Relaxed point defects in GeSi7 (Pmma)

Each is one defect in a periodic cell, named by the atoms that it adds and removes. Nearby atoms may have rearranged, and its site needn't be the most stable one. Unless it was free, the lattice is the bulk crystal's, which may come from another functional.

One Ge vacancy (Ge15Si112, charge -2), loosely relaxed in r2SCAN:
127
Lattice="7.7343 -7.7367 0 -7.7343 -7.7367 0 0 0 -21.8801" pbc="T T T"
Ge -3.032 -7.736 -21.239
Ge 0.967 -7.736 -21.177
Ge 4.968 -7.736 -21.238
Ge 0.967 -11.865 -21.142
Ge -2.9 -11.606 -21.139
Ge -2.899 -3.867 -21.14
Ge 0.967 -3.606 -21.141
Si 0.966 -14.06 -19.796
Si 0.965 -9.766 -19.777
Si -2.909 -9.637 -19.777
Si 4.841 -9.635 -19.774
Si -2.909 -5.835 -19.776
Si 4.841 -5.837 -19.774
Si 0.965 -5.706 -19.777
Si 0.966 -1.412 -19.795
Si -0.945 -13.601 -18.428
Si -0.97 -9.684 -18.429
Si 2.9 -9.681 -18.429
Si -4.856 -9.61 -18.429
Si -4.857 -5.864 -18.429
Si -0.97 -5.789 -18.429
Si 2.9 -5.79 -18.43
Si -0.946 -1.872 -18.428
Si -0.953 -11.63 -17.09
Si 2.884 -11.629 -17.092
Si -0.95 -7.736 -17.073
Si 2.882 -7.736 -17.071
Si -0.952 -3.842 -17.09
Si 2.884 -3.844 -17.091
Si -4.798 -7.737 -17.007
Si 6.732 -7.736 -17.006
Si -2.902 -11.604 -15.732
Si 0.966 -11.607 -15.709
Si -6.768 -7.736 -15.686
Si -2.865 -7.736 -15.678
Si 0.966 -7.736 -15.698
Si 4.798 -7.736 -15.677
Si -2.901 -3.868 -15.732
Si 0.966 -3.865 -15.709
Si 0.967 -13.535 -14.34
Si -2.885 -9.682 -14.345
Si 0.967 -9.675 -14.346
Si 4.819 -9.682 -14.345
Si -2.886 -5.79 -14.345
Si 0.967 -5.797 -14.345
Si 4.82 -5.791 -14.345
Si 0.966 -1.938 -14.339
Si -0.972 -13.535 -12.986
Si -4.828 -9.674 -12.986
Si -0.961 -9.676 -12.978
Si 2.895 -9.676 -12.978
Si -4.828 -5.798 -12.986
Si -0.962 -5.796 -12.979
Si 2.896 -5.796 -12.978
Si -0.973 -1.938 -12.986
Si -0.965 -11.607 -11.62
Si 2.9 -11.607 -11.62
Si -4.829 -7.736 -11.631
Si -0.966 -7.736 -11.626
Si 2.902 -7.736 -11.626
Si 6.764 -7.736 -11.632
Si -0.965 -3.865 -11.62
Si 2.9 -3.865 -11.62
Si -2.9 -11.605 -10.261
Si 0.967 -11.61 -10.26
Si -6.767 -7.736 -10.269
Si -2.9 -7.737 -10.264
Si 0.967 -7.736 -10.265
Si 4.835 -7.737 -10.264
Si -2.9 -3.868 -10.261
Si 0.967 -3.862 -10.259
Si 0.968 -13.543 -8.902
Si -2.898 -9.67 -8.905
Si 0.969 -9.673 -8.907
Si 4.835 -9.669 -8.905
Si -2.898 -5.803 -8.906
Si 0.969 -5.8 -8.908
Si 4.834 -5.803 -8.905
Si 0.968 -1.929 -8.902
Si -0.968 -13.541 -7.542
Si -4.829 -9.667 -7.541
Si -0.964 -9.673 -7.545
Si 2.901 -9.672 -7.545
Si -4.829 -5.805 -7.542
Si -0.963 -5.799 -7.545
Si 2.901 -5.8 -7.544
Si -0.968 -1.931 -7.542
Si -0.969 -11.604 -6.183
Si 2.908 -11.604 -6.184
Si -4.827 -7.735 -6.18
Si -0.961 -7.736 -6.193
Si 2.898 -7.736 -6.191
Si 6.764 -7.736 -6.181
Si -0.97 -3.868 -6.184
Si 2.908 -3.868 -6.184
Si -2.898 -11.605 -4.808
Si 0.97 -11.608 -4.831
Si -6.767 -7.736 -4.826
Si -2.882 -7.737 -4.825
Si 0.968 -7.736 -4.825
Si 4.82 -7.736 -4.824
Si -2.898 -3.867 -4.808
Si 0.97 -3.864 -4.831
Si 0.97 -13.535 -3.469
Si -2.909 -9.662 -3.454
Si 0.969 -9.675 -3.471
Si 4.848 -9.661 -3.452
Si -2.909 -5.81 -3.455
Si 0.969 -5.797 -3.471
Si 4.848 -5.811 -3.453
Si 0.97 -1.938 -3.469
Si -0.952 -13.625 -2.095
Si -0.958 -9.68 -2.112
Si 2.896 -9.679 -2.112
Si -4.841 -9.587 -2.096
Si -4.842 -5.885 -2.097
Si -0.959 -5.792 -2.113
Si 2.896 -5.793 -2.113
Si -0.951 -1.847 -2.095
Ge -0.962 -11.655 -0.736
Ge 2.897 -11.653 -0.735
Ge -1.005 -7.736 -0.711
Ge 2.941 -7.735 -0.71
Ge -0.962 -3.817 -0.735
Ge 2.897 -3.819 -0.734
Ge -5.26 -7.735 -0.54
Ge 7.203 -7.736 -0.532

One Ge vacancy (Ge15Si112, charge -1, atomic moments summing to 0.5 μB), loosely relaxed in r2SCAN:
127
Lattice="7.7343 -7.7367 0 -7.7343 -7.7367 0 0 0 -21.8801" pbc="T T T"
Ge -3.085 -7.734 -21.217
Ge 0.969 -7.736 -21.17
Ge 5.023 -7.736 -21.217
Ge 0.967 -11.852 -21.131
Ge -2.903 -11.605 -21.145
Ge -2.904 -3.866 -21.144
Ge 0.967 -3.621 -21.132
Si 0.968 -9.759 -19.769
Si -2.927 -9.643 -19.77
Si 4.861 -9.642 -19.768
Si -2.927 -5.827 -19.768
Si 4.861 -5.829 -19.769
Si 0.969 -5.713 -19.769
Si 0.965 -13.997 -19.722
Si 0.965 -1.475 -19.722
Si -0.956 -13.583 -18.389
Si -0.974 -9.676 -18.43
Si 2.909 -9.676 -18.428
Si -4.846 -9.626 -18.392
Si -4.847 -5.846 -18.392
Si -0.973 -5.797 -18.43
Si 2.909 -5.796 -18.428
Si -0.955 -1.889 -18.389
Si -0.957 -11.61 -17.069
Si 2.891 -11.611 -17.068
Si -0.957 -7.736 -17.066
Si 2.892 -7.736 -17.065
Si -0.957 -3.862 -17.068
Si 2.891 -3.861 -17.068
Si -4.79 -7.736 -16.994
Si 6.725 -7.736 -16.991
Si -2.9 -11.604 -15.707
Si 0.967 -11.602 -15.698
Si -6.766 -7.736 -15.684
Si -2.864 -7.736 -15.661
Si 0.967 -7.736 -15.699
Si 4.799 -7.736 -15.659
Si -2.9 -3.867 -15.707
Si 0.967 -3.87 -15.698
Si 0.967 -13.537 -14.336
Si -2.886 -9.679 -14.329
Si 0.967 -9.67 -14.339
Si 4.821 -9.68 -14.328
Si -2.886 -5.793 -14.329
Si 0.967 -5.802 -14.34
Si 4.821 -5.792 -14.328
Si 0.967 -1.936 -14.336
Si -0.967 -13.534 -12.979
Si -4.831 -9.676 -12.979
Si -0.959 -9.678 -12.97
Si 2.893 -9.678 -12.97
Si -4.831 -5.797 -12.98
Si -0.959 -5.795 -12.97
Si 2.893 -5.795 -12.97
Si -0.967 -1.938 -12.979
Si -0.963 -11.608 -11.614
Si 2.899 -11.608 -11.614
Si -4.834 -7.736 -11.63
Si -0.966 -7.736 -11.623
Si 2.901 -7.736 -11.623
Si 6.769 -7.736 -11.629
Si -0.963 -3.865 -11.614
Si 2.899 -3.865 -11.614
Si -2.9 -11.604 -10.26
Si 0.967 -11.609 -10.254
Si -6.766 -7.736 -10.266
Si -2.904 -7.736 -10.269
Si 0.967 -7.736 -10.264
Si 4.838 -7.736 -10.269
Si -2.899 -3.868 -10.26
Si 0.967 -3.863 -10.254
Si 0.969 -13.543 -8.902
Si -2.901 -9.667 -8.911
Si 0.968 -9.67 -8.907
Si 4.837 -9.667 -8.911
Si -2.901 -5.805 -8.911
Si 0.968 -5.802 -8.907
Si 4.837 -5.805 -8.911
Si 0.968 -1.929 -8.902
Si -0.969 -9.667 -7.553
Si 2.906 -9.667 -7.552
Si -0.969 -5.805 -7.553
Si 2.906 -5.805 -7.552
Si -0.968 -13.541 -7.546
Si -4.829 -9.668 -7.546
Si -4.829 -5.804 -7.546
Si -0.968 -1.931 -7.546
Si -0.971 -11.598 -6.199
Si 2.907 -11.598 -6.197
Si -4.828 -7.736 -6.188
Si -0.964 -7.736 -6.194
Si 2.9 -7.736 -6.193
Si 6.765 -7.736 -6.188
Si -0.971 -3.874 -6.199
Si 2.907 -3.875 -6.198
Si 0.967 -11.588 -4.854
Si 0.967 -3.884 -4.854
Si -2.898 -11.604 -4.827
Si -6.765 -7.736 -4.837
Si -2.889 -7.736 -4.828
Si 0.968 -7.736 -4.827
Si 4.825 -7.736 -4.828
Si -2.899 -3.868 -4.826
Si 0.969 -13.513 -3.51
Si -2.902 -9.666 -3.467
Si 0.968 -9.67 -3.468
Si 4.839 -9.667 -3.468
Si -2.903 -5.806 -3.467
Si 0.969 -5.802 -3.469
Si 4.839 -5.805 -3.468
Si 0.969 -1.959 -3.51
Si -0.944 -13.586 -2.14
Si -0.965 -9.678 -2.109
Si 2.901 -9.676 -2.11
Si -4.854 -9.623 -2.139
Si -4.854 -5.85 -2.139
Si -0.965 -5.793 -2.11
Si 2.902 -5.797 -2.111
Si -0.944 -1.887 -2.14
Ge -0.958 -11.652 -0.733
Ge 2.89 -11.65 -0.736
Ge -5.262 -7.736 -0.68
Ge -1.032 -7.735 -0.71
Ge 2.971 -7.736 -0.709
Ge 7.198 -7.736 -0.683
Ge -0.96 -3.82 -0.733
Ge 2.89 -3.823 -0.736

One Si vacancy (Ge16Si111, charge +2), loosely relaxed in r2SCAN:
127
Lattice="7.7343 -7.7367 0 -7.7343 -7.7367 0 0 0 -21.8801" pbc="T T T"
Ge -2.914 -11.598 -21.157
Ge 0.969 -7.772 -21.164
Ge -2.891 -7.741 -21.159
Ge 4.823 -7.744 -21.158
Ge -2.898 -3.865 -21.156
Ge 0.968 -3.831 -21.166
Ge 0.957 -11.798 -21.051
Ge -6.772 -7.543 -21.048
Si -2.9 -9.668 -19.756
Si 4.833 -9.672 -19.755
Si -2.88 -5.804 -19.782
Si 4.815 -5.804 -19.787
Si 0.967 -9.74 -19.717
Si 0.97 -5.801 -19.74
Si 0.966 -1.865 -19.717
Si -1.039 -13.54 -18.398
Si -4.825 -9.679 -18.4
Si -0.973 -9.665 -18.399
Si 2.908 -9.663 -18.398
Si -4.749 -5.802 -18.383
Si -0.958 -5.803 -18.389
Si 2.9 -5.8 -18.39
Si -0.974 -1.944 -18.399
Si -0.935 -11.596 -17.062
Si 2.874 -11.593 -17.058
Si -4.858 -7.75 -17.059
Si 6.8 -7.748 -17.063
Si -0.965 -7.733 -17.046
Si 2.904 -7.731 -17.047
Si -0.966 -3.875 -17.045
Si 2.903 -3.872 -17.045
Si -2.9 -11.627 -15.699
Si 0.968 -11.612 -15.678
Si -6.765 -7.73 -15.68
Si -2.892 -7.716 -15.696
Si 0.97 -7.735 -15.689
Si 4.834 -7.715 -15.699
Si -2.894 -3.889 -15.696
Si 0.969 -3.871 -15.687
Si -2.898 -9.671 -14.356
Si 4.838 -9.67 -14.356
Si 0.968 -13.54 -14.324
Si 0.967 -9.669 -14.337
Si -2.906 -5.802 -14.327
Si 0.967 -5.804 -14.335
Si 4.844 -5.803 -14.328
Si 0.969 -1.935 -14.338
Si -0.962 -13.539 -12.97
Si -4.831 -9.676 -12.984
Si -0.966 -9.666 -12.984
Si 2.904 -9.665 -12.986
Si -4.834 -5.801 -12.97
Si -0.963 -5.803 -12.976
Si 2.901 -5.802 -12.978
Si -0.964 -1.94 -12.984
Si -0.97 -11.602 -11.625
Si 2.904 -11.601 -11.625
Si -4.83 -7.738 -11.626
Si -0.969 -7.736 -11.625
Si 2.902 -7.736 -11.627
Si 6.765 -7.74 -11.625
Si -0.969 -3.869 -11.625
Si 2.902 -3.869 -11.625
Si -2.901 -11.604 -10.266
Si 0.967 -11.599 -10.267
Si -6.767 -7.743 -10.267
Si -2.9 -7.738 -10.266
Si 0.967 -7.737 -10.267
Si 4.833 -7.737 -10.267
Si -2.9 -3.867 -10.266
Si 0.967 -3.867 -10.268
Si 0.965 -13.54 -8.912
Si -2.901 -9.671 -8.913
Si 0.966 -9.669 -8.911
Si 4.832 -9.67 -8.913
Si -2.901 -5.802 -8.914
Si 0.965 -5.802 -8.913
Si 4.832 -5.802 -8.914
Si 0.965 -1.936 -8.91
Si -0.975 -13.54 -7.551
Si -4.833 -9.67 -7.556
Si -0.968 -9.672 -7.555
Si 2.901 -9.672 -7.554
Si -4.828 -5.803 -7.551
Si -0.968 -5.803 -7.552
Si 2.899 -5.801 -7.553
Si -0.971 -1.934 -7.555
Si -0.972 -11.602 -6.197
Si 2.899 -11.602 -6.196
Si -4.834 -7.741 -6.197
Si -0.967 -7.74 -6.2
Si 2.895 -7.739 -6.2
Si 6.762 -7.741 -6.197
Si -0.967 -3.866 -6.199
Si 2.895 -3.864 -6.199
Si -2.912 -11.601 -4.834
Si 0.964 -11.615 -4.845
Si -6.77 -7.728 -4.847
Si -2.894 -7.741 -4.835
Si 0.965 -7.74 -4.84
Si 4.821 -7.742 -4.835
Si -2.895 -3.864 -4.835
Si 0.965 -3.865 -4.838
Si 0.964 -13.54 -3.481
Si -2.903 -9.67 -3.46
Si 0.962 -9.685 -3.488
Si 4.831 -9.672 -3.459
Si -2.891 -5.802 -3.489
Si 0.963 -5.803 -3.486
Si 4.817 -5.804 -3.491
Si 0.964 -1.92 -3.488
Si -0.98 -13.54 -2.144
Si -4.859 -9.657 -2.117
Si -0.947 -9.684 -2.115
Si 2.873 -9.685 -2.118
Si -4.828 -5.802 -2.143
Si -0.964 -5.799 -2.132
Si 2.894 -5.804 -2.134
Si -0.946 -1.921 -2.116
Ge -0.964 -11.645 -0.704
Ge 2.881 -11.646 -0.7
Ge -4.846 -7.696 -0.7
Ge -0.958 -7.744 -0.739
Ge 2.892 -7.747 -0.74
Ge 6.774 -7.697 -0.703
Ge -0.964 -3.858 -0.734
Ge 2.892 -3.859 -0.742

One Si vacancy (Ge16Si111, charge -2), relaxed in r2SCAN:
127
Lattice="7.7343 -7.7367 0 -7.7343 -7.7367 0 0 0 -21.8801" pbc="T T T"
Ge 0.916 -12.062 -21.076
Ge -2.89 -11.637 -21.119
Ge 0.969 -7.827 -21.13
Ge -2.911 -7.709 -21.119
Ge 4.863 -7.704 -21.118
Ge -6.715 -7.264 -21.061
Ge -2.93 -3.903 -21.114
Ge 0.963 -3.775 -21.13
Si -2.901 -9.673 -19.751
Si 4.834 -9.67 -19.752
Si 0.962 -9.887 -19.735
Si -2.988 -5.809 -19.66
Si 0.966 -5.801 -19.726
Si 4.921 -5.801 -19.66
Si 0.971 -1.716 -19.734
Si -0.712 -13.509 -18.536
Si -5.092 -5.84 -18.538
Si -0.969 -9.716 -18.385
Si 2.898 -9.728 -18.39
Si -4.833 -9.629 -18.384
Si -0.986 -5.799 -18.416
Si 2.918 -5.807 -18.417
Si -0.966 -1.879 -18.389
Si -0.985 -11.673 -17.063
Si 2.897 -11.699 -17.087
Si 2.898 -7.751 -17.064
Si -4.817 -7.672 -17.062
Si -0.962 -7.741 -17.062
Si 6.765 -7.646 -17.084
Si -0.967 -3.855 -17.062
Si 2.894 -3.865 -17.06
Si -2.901 -11.599 -15.695
Si 0.964 -11.606 -15.719
Si -6.768 -7.735 -15.719
Si -2.9 -7.744 -15.695
Si 0.968 -7.747 -15.701
Si 4.845 -7.739 -15.709
Si -2.916 -3.868 -15.711
Si 0.963 -3.859 -15.699
Si 0.966 -13.539 -14.358
Si -2.891 -5.801 -14.351
Si 0.966 -5.803 -14.35
Si 4.823 -5.805 -14.35
Si -2.901 -9.671 -14.333
Si 0.968 -9.684 -14.346
Si 4.832 -9.672 -14.347
Si 0.964 -1.921 -14.346
Si -0.967 -13.54 -12.994
Si -4.838 -9.664 -12.98
Si -0.964 -9.677 -12.981
Si 2.901 -9.675 -12.984
Si -4.834 -5.802 -12.995
Si -0.966 -5.802 -12.985
Si 2.898 -5.803 -12.984
Si -0.969 -1.931 -12.984
Si -0.967 -11.613 -11.628
Si 2.899 -11.611 -11.629
Si -4.836 -7.728 -11.627
Si -0.966 -7.739 -11.63
Si 2.899 -7.739 -11.629
Si 6.766 -7.731 -11.63
Si -0.967 -3.867 -11.629
Si 2.898 -3.866 -11.629
Si -2.902 -11.606 -10.269
Si 0.966 -11.612 -10.269
Si -6.77 -7.73 -10.269
Si -2.901 -7.735 -10.27
Si 0.966 -7.739 -10.268
Si 4.833 -7.735 -10.269
Si -2.902 -3.87 -10.269
Si 0.966 -3.865 -10.268
Si 0.966 -13.54 -8.906
Si -2.9 -9.671 -8.915
Si 0.967 -9.676 -8.916
Si 4.833 -9.671 -8.915
Si -2.902 -5.803 -8.91
Si 0.966 -5.802 -8.913
Si 4.834 -5.802 -8.911
Si 0.967 -1.928 -8.915
Si -4.834 -9.667 -7.555
Si -0.965 -9.675 -7.556
Si 2.899 -9.674 -7.556
Si -0.966 -5.802 -7.551
Si 2.899 -5.802 -7.552
Si -0.966 -1.931 -7.556
Si -0.969 -13.54 -7.547
Si -4.833 -5.801 -7.547
Si -0.966 -11.605 -6.193
Si 2.904 -11.602 -6.191
Si -4.834 -7.737 -6.194
Si -0.962 -7.742 -6.2
Si 2.895 -7.741 -6.2
Si 6.763 -7.739 -6.191
Si -0.96 -3.863 -6.2
Si 2.896 -3.863 -6.199
Si -2.909 -11.602 -4.84
Si 0.969 -11.61 -4.832
Si -6.769 -7.732 -4.833
Si -2.892 -7.738 -4.841
Si 0.966 -7.741 -4.831
Si 4.82 -7.746 -4.836
Si -2.886 -3.858 -4.837
Si 0.967 -3.865 -4.829
Si 0.968 -13.54 -3.47
Si -2.901 -9.67 -3.473
Si 0.97 -9.676 -3.469
Si 4.836 -9.67 -3.454
Si -2.874 -5.799 -3.498
Si 0.967 -5.804 -3.472
Si 4.809 -5.805 -3.496
Si 0.965 -1.929 -3.469
Si -1.004 -13.541 -2.155
Si -4.795 -5.803 -2.155
Si -4.837 -9.662 -2.114
Si -0.964 -9.679 -2.116
Si 2.893 -9.694 -2.097
Si -0.958 -5.798 -2.109
Si 2.892 -5.807 -2.109
Si -0.956 -1.909 -2.094
Ge 2.848 -11.654 -0.692
Ge -0.956 -11.633 -0.722
Ge 2.917 -7.753 -0.7
Ge -4.848 -7.707 -0.717
Ge -0.973 -7.747 -0.707
Ge 6.826 -7.687 -0.688
Ge -0.986 -3.853 -0.7
Ge 2.907 -3.858 -0.706

One Si vacancy (Ge16Si111, charge -4), loosely relaxed in r2SCAN:
127
Lattice="7.7343 -7.7367 0 -7.7343 -7.7367 0 0 0 -21.8801" pbc="T T T"
Ge -2.919 -11.574 -21.074
Ge 0.955 -11.615 -21.103
Ge -6.767 -7.737 -21.075
Ge -2.938 -7.738 -21.051
Ge 0.951 -7.737 -21.121
Ge 4.837 -7.736 -21.118
Ge -2.918 -3.9 -21.074
Ge 0.956 -3.859 -21.103
Si 1.014 -13.529 -19.667
Si 0.939 -9.664 -19.709
Si 4.844 -9.669 -19.708
Si 0.939 -5.81 -19.709
Si 4.844 -5.805 -19.707
Si 1.014 -1.946 -19.667
Si -3.025 -9.658 -19.613
Si -3.025 -5.817 -19.614
Si -0.947 -13.573 -18.355
Si -1.013 -9.65 -18.36
Si 2.896 -9.666 -18.375
Si -1.013 -5.824 -18.36
Si 2.896 -5.809 -18.374
Si -0.947 -1.902 -18.356
Si -4.916 -9.481 -18.134
Si -4.915 -5.993 -18.135
Si 2.894 -11.626 -17.063
Si 2.894 -3.849 -17.063
Si -0.957 -11.607 -17.034
Si -1.097 -7.737 -16.964
Si 2.93 -7.738 -17.018
Si -0.956 -3.867 -17.034
Si 7.051 -7.738 -16.941
Si -5.906 -7.739 -16.287
Si -3.235 -7.737 -15.835
Si 4.955 -7.737 -15.753
Si -2.907 -11.602 -15.69
Si 0.985 -11.617 -15.672
Si 0.938 -7.737 -15.714
Si -2.907 -3.873 -15.69
Si 0.986 -3.859 -15.673
Si 1.052 -13.69 -14.545
Si 1.053 -1.786 -14.547
Si 0.975 -9.662 -14.356
Si 4.88 -9.653 -14.367
Si -2.912 -9.623 -14.393
Si -2.913 -5.852 -14.393
Si 0.975 -5.813 -14.355
Si 4.879 -5.821 -14.366
Si -0.859 -13.556 -13.086
Si -0.859 -1.919 -13.087
Si -4.85 -9.682 -13.043
Si -0.976 -9.668 -13.023
Si 2.929 -9.664 -13.015
Si -4.85 -5.793 -13.042
Si -0.976 -5.808 -13.023
Si 2.929 -5.811 -13.014
Si -0.943 -11.627 -11.695
Si 2.916 -11.611 -11.666
Si -4.825 -7.738 -11.686
Si -0.964 -7.738 -11.656
Si 2.919 -7.738 -11.65
Si 6.804 -7.738 -11.698
Si 2.916 -3.863 -11.666
Si -0.942 -3.848 -11.695
Si -2.877 -11.611 -10.313
Si 0.977 -11.603 -10.309
Si -6.751 -7.737 -10.307
Si -2.901 -7.737 -10.301
Si 0.974 -7.738 -10.297
Si 4.87 -7.737 -10.313
Si -2.876 -3.864 -10.314
Si 0.977 -3.872 -10.308
Si 0.979 -13.538 -8.944
Si -2.888 -9.676 -8.944
Si 0.974 -9.673 -8.94
Si 4.853 -9.671 -8.947
Si -2.888 -5.798 -8.944
Si 0.974 -5.802 -8.94
Si 4.853 -5.804 -8.946
Si 0.979 -1.935 -8.945
Si -0.953 -13.541 -7.573
Si -4.824 -9.674 -7.577
Si -0.959 -9.67 -7.572
Si 2.913 -9.67 -7.578
Si -4.824 -5.8 -7.576
Si -0.959 -5.804 -7.571
Si 2.912 -5.804 -7.578
Si -0.953 -1.933 -7.573
Si -0.961 -11.606 -6.208
Si 2.906 -11.603 -6.211
Si -4.831 -7.737 -6.215
Si -0.966 -7.737 -6.206
Si 2.904 -7.737 -6.212
Si 6.775 -7.737 -6.207
Si -0.962 -3.867 -6.209
Si 2.906 -3.871 -6.21
Si -2.897 -11.606 -4.838
Si 0.971 -11.603 -4.838
Si -6.763 -7.737 -4.837
Si -2.902 -7.737 -4.841
Si 0.969 -7.736 -4.838
Si 4.838 -7.737 -4.843
Si -2.897 -3.868 -4.838
Si 0.97 -3.871 -4.838
Si 0.967 -13.538 -3.472
Si -2.906 -9.671 -3.474
Si 0.962 -9.668 -3.468
Si 4.836 -9.669 -3.474
Si -2.906 -5.803 -3.473
Si 0.962 -5.805 -3.467
Si 4.837 -5.805 -3.474
Si 0.968 -1.936 -3.472
Si -0.967 -13.535 -2.109
Si -4.838 -9.673 -2.104
Si -0.98 -9.666 -2.105
Si 2.901 -9.673 -2.114
Si -4.838 -5.801 -2.104
Si -0.98 -5.807 -2.105
Si 2.901 -5.802 -2.114
Si -0.967 -1.939 -2.109
Ge -0.986 -11.597 -0.692
Ge 2.895 -11.599 -0.692
Ge -4.842 -7.737 -0.69
Ge -1.009 -7.737 -0.679
Ge 2.897 -7.738 -0.705
Ge 6.78 -7.737 -0.7
Ge -0.985 -3.876 -0.692
Ge 2.895 -3.875 -0.693

One Si vacancy (Ge16Si111, charge +1, atomic moments summing to 0.4 μB), loosely relaxed in r2SCAN:
127
Lattice="7.7343 -7.7367 0 -7.7343 -7.7367 0 0 0 -21.8801" pbc="T T T"
Ge -2.914 -11.606 -21.151
Ge 0.973 -7.773 -21.166
Ge -2.883 -7.739 -21.158
Ge -2.886 -3.865 -21.157
Ge 0.97 -3.832 -21.166
Ge 0.978 -11.805 -21.05
Ge 4.824 -7.737 -21.149
Ge -6.752 -7.535 -21.049
Si -2.901 -9.67 -19.756
Si 4.832 -9.672 -19.754
Si -2.863 -5.803 -19.775
Si 4.788 -5.803 -19.765
Si 0.966 -9.742 -19.718
Si 0.964 -5.802 -19.739
Si 0.966 -1.863 -19.718
Si -4.783 -5.803 -18.459
Si -1.035 -13.541 -18.434
Si -4.829 -9.674 -18.397
Si -0.974 -9.671 -18.398
Si 2.905 -9.668 -18.396
Si -0.956 -5.803 -18.391
Si 2.881 -5.801 -18.389
Si -0.975 -1.935 -18.397
Si -0.961 -11.609 -17.064
Si 2.877 -11.613 -17.075
Si -4.855 -7.73 -17.075
Si 6.773 -7.735 -17.063
Si -0.968 -7.736 -17.046
Si 2.897 -7.734 -17.044
Si -0.969 -3.871 -17.045
Si 2.895 -3.87 -17.043
Si -2.906 -11.617 -15.695
Si 0.961 -11.616 -15.699
Si -6.771 -7.725 -15.7
Si -2.903 -7.721 -15.702
Si 0.965 -7.739 -15.689
Si 4.828 -7.725 -15.694
Si -2.905 -3.884 -15.703
Si 0.963 -3.866 -15.687
Si -2.906 -9.669 -14.35
Si 0.964 -13.539 -14.335
Si 0.964 -9.677 -14.343
Si 4.828 -9.674 -14.35
Si -2.905 -5.802 -14.335
Si 0.963 -5.803 -14.336
Si 4.831 -5.803 -14.332
Si 0.965 -1.928 -14.344
Si -0.968 -13.539 -12.977
Si -4.838 -9.67 -12.984
Si -0.969 -9.67 -12.986
Si 2.896 -9.673 -12.984
Si -4.837 -5.802 -12.978
Si -0.968 -5.802 -12.977
Si 2.895 -5.802 -12.976
Si -0.968 -1.935 -12.987
Si -0.971 -11.604 -11.626
Si 2.9 -11.606 -11.624
Si -4.834 -7.736 -11.625
Si -0.969 -7.739 -11.627
Si 2.898 -7.739 -11.627
Si 6.762 -7.738 -11.626
Si -0.969 -3.866 -11.626
Si 2.899 -3.866 -11.626
Si -2.903 -11.605 -10.266
Si 0.965 -11.605 -10.265
Si -6.769 -7.738 -10.266
Si -2.901 -7.737 -10.266
Si 0.965 -7.737 -10.267
Si 4.831 -7.736 -10.267
Si -2.901 -3.869 -10.266
Si 0.965 -3.868 -10.267
Si 0.965 -13.54 -8.906
Si -2.9 -9.671 -8.913
Si 0.967 -9.671 -8.912
Si 4.833 -9.671 -8.913
Si -2.9 -5.803 -8.91
Si 0.967 -5.803 -8.909
Si 4.834 -5.802 -8.91
Si 0.966 -1.934 -8.912
Si -4.832 -9.671 -7.555
Si -0.966 -9.671 -7.553
Si 2.902 -9.672 -7.554
Si -0.967 -1.934 -7.554
Si -0.972 -13.54 -7.546
Si -4.827 -5.803 -7.546
Si -0.966 -5.803 -7.549
Si 2.902 -5.802 -7.549
Si -0.969 -11.602 -6.194
Si 2.905 -11.601 -6.192
Si -4.829 -7.743 -6.193
Si -0.964 -7.741 -6.196
Si 2.9 -7.74 -6.196
Si 6.765 -7.741 -6.194
Si -0.963 -3.865 -6.196
Si 2.9 -3.864 -6.195
Si -2.906 -11.602 -4.831
Si 0.968 -11.616 -4.841
Si -6.766 -7.728 -4.843
Si -2.889 -7.741 -4.83
Si 0.968 -7.741 -4.837
Si 4.827 -7.742 -4.831
Si -2.888 -3.864 -4.83
Si 0.969 -3.864 -4.836
Si 0.97 -13.541 -3.475
Si -2.896 -9.672 -3.456
Si 0.968 -9.686 -3.485
Si 4.839 -9.67 -3.455
Si -2.884 -5.802 -3.486
Si 0.968 -5.803 -3.485
Si 4.822 -5.804 -3.485
Si 0.969 -1.919 -3.485
Si -0.977 -13.538 -2.139
Si -4.852 -9.656 -2.117
Si -0.94 -9.69 -2.112
Si 2.882 -9.684 -2.118
Si -4.816 -5.8 -2.14
Si -0.957 -5.801 -2.13
Si 2.896 -5.804 -2.131
Si -0.939 -1.914 -2.11
Ge -0.956 -11.648 -0.69
Ge 2.889 -11.639 -0.697
Ge -4.839 -7.698 -0.699
Ge -0.955 -7.748 -0.738
Ge 2.9 -7.748 -0.737
Ge 6.782 -7.692 -0.689
Ge -0.958 -3.856 -0.737
Ge 2.898 -3.857 -0.74
